Relaxed point defects in LaBa2Fe3O8 (P4/mmm)

Each is one defect in a periodic cell, named by the atoms that it adds and removes. Nearby atoms may have rearranged, and its site needn't be the most stable one. Unless it was free, the lattice is the bulk crystal's, which may come from another functional.

One interstitial O atom (Ba4Fe6La2O17, net moment 0.3 μB), relaxed in r2SCAN with the lattice free:
29
Lattice="-3.9522 3.9519 -0.0002 -7.9044 0 0 19.7611 -0.0005 11.9438" pbc="T T T"
O -7.886 1.962 0.009
O -3.934 1.958 0.01
O -9.86 3.936 0.009
Fe -7.886 3.936 0.049
O -5.912 3.936 0.009
Ba -5.909 1.96 1.957
Ba -1.958 1.96 1.957
O -7.886 3.935 2.078
O -3.934 3.936 2.213
Fe 0.018 3.935 3.941
Fe -3.934 3.94 4.063
O 3.971 1.834 4.348
O 0.018 2.081 4.348
O -1.834 3.935 4.348
O 1.871 3.935 4.348
La 1.996 1.96 5.97
La 5.945 1.96 5.97
O 3.971 3.93 5.997
O 3.971 1.811 7.614
O 7.923 2.104 7.614
O 1.847 3.935 7.613
O 6.094 3.935 7.613
Fe 3.971 3.937 7.906
Fe 7.923 3.934 8.007
O 11.875 3.936 9.735
O 7.923 3.934 9.878
Ba 9.899 1.959 10.017
Ba 13.851 1.959 10.017
Fe 7.923 3.935 11.937
